Relaxed structures: Fm-3m KF(100) on I-42d CaGeN2(001)

2 cells of KF(100) on 1 of CaGeN2(001), with [010] along [010]; the film is strained by +3.0% and +3.0% in the plane and −0.9% along its normal. The learned potential PET-MAD placed the film on the substrate, for up to three pairs of terminations. DFT then relaxed up to 6 Å on each side of the interface, with the rest of the substrate held and the rest of the film rigid, and the same atoms of each slab alone.

The interface (11 Ca, 14 F, 11 Ge, 14 K and 22 N atoms), relaxed in r2SCAN+rVV10:
72
Lattice="5.4352 0 0 0 5.4352 0 0 0 50.4" pbc="T T F"
N 0.778 1.96 7.043
Ca 2.791 2.735 7.429
Ge 0.262 0.447 7.717
N 1.355 4.582 8.429
N 4.088 0.88 8.519
Ca 0.104 2.784 9.365
Ge 2.734 5.411 9.388
N 3.634 4.009 10.207
N 1.813 1.285 10.344
Ca 5.413 0.003 11.168
Ge 2.728 2.687 11.161
N 1.351 3.634 12.01
N 4.066 1.784 12.083
Ca 2.718 0 12.928
Ge 0 2.718 12.928
N 0.928 1.359 13.811
N 4.507 4.076 13.811
Ge 0 0 14.694
Ca 2.718 2.718 14.694
N 4.076 0.928 15.578
N 1.359 4.507 15.578
Ge 2.718 0 16.461
Ca 0 2.718 16.461
N 1.789 1.359 17.344
N 3.646 4.076 17.344
Ca 0 0 18.228
Ge 2.718 2.718 18.228
N 4.076 1.789 19.111
N 1.359 3.646 19.111
Ca 2.718 0 19.994
Ge 0 2.718 19.994
N 0.916 1.35 20.879
N 4.505 4.052 20.887
Ca 2.654 2.75 21.743
Ge 5.396 0 21.755
N 3.95 0.921 22.464
N 1.262 4.579 22.79
Ge 2.691 0.091 23.546
Ca 5.422 2.637 23.482
N 1.857 1.546 24.386
N 3.534 4.268 24.595
Ge 3.117 2.598 25.21
Ca 0.16 5.382 25.327
N 4.642 1.878 25.595
K 3 0.091 27.444
F 2.607 2.893 27.521
F 0.337 5.241 27.596
K 0.116 2.644 27.837
F 2.969 0.06 30.206
K 2.894 2.768 30.266
K 0.244 5.426 30.26
F 0.175 2.71 30.385
F 0.209 0.026 32.905
K 2.926 0.026 32.905
K 0.209 2.743 32.905
F 2.926 2.743 32.905
K 0.209 0.026 35.52
F 2.926 0.026 35.52
F 0.209 2.743 35.52
K 2.926 2.743 35.52
F 0.209 0.026 38.135
K 2.926 0.026 38.135
K 0.209 2.743 38.135
F 2.926 2.743 38.135
K 0.218 0.034 40.754
F 2.923 0.027 40.766
F 0.206 2.745 40.766
K 2.936 2.751 40.754
F 0.207 0.023 43.352
K 2.926 0.025 43.372
K 0.208 2.743 43.372
F 2.924 2.74 43.352

The strained slab of Fm-3m KF(100) alone (14 F and 14 K atoms), relaxed in r2SCAN+rVV10:
28
Lattice="5.4352 0 0 0 5.4352 0 0 0 28.8" pbc="T T F"
K 2.916 0.025 6.548
K 0.198 2.743 6.548
F 0.198 0.025 6.566
F 2.915 2.743 6.566
K 0.198 0.025 9.169
F 2.915 0.026 9.16
F 0.197 2.743 9.16
K 2.916 2.743 9.169
F 0.199 0.025 11.785
K 2.916 0.025 11.785
K 0.199 2.743 11.785
F 2.916 2.743 11.785
K 0.199 0.025 14.399
F 2.916 0.025 14.399
F 0.199 2.743 14.399
K 2.916 2.743 14.399
F 0.199 0.025 17.014
K 2.916 0.025 17.014
K 0.199 2.743 17.014
F 2.916 2.743 17.014
K 0.208 0.033 19.634
F 2.913 0.027 19.646
F 0.196 2.744 19.646
K 2.926 2.751 19.634
F 0.197 0.022 22.232
F 2.914 2.74 22.232
K 2.916 0.025 22.252
K 0.198 2.743 22.252
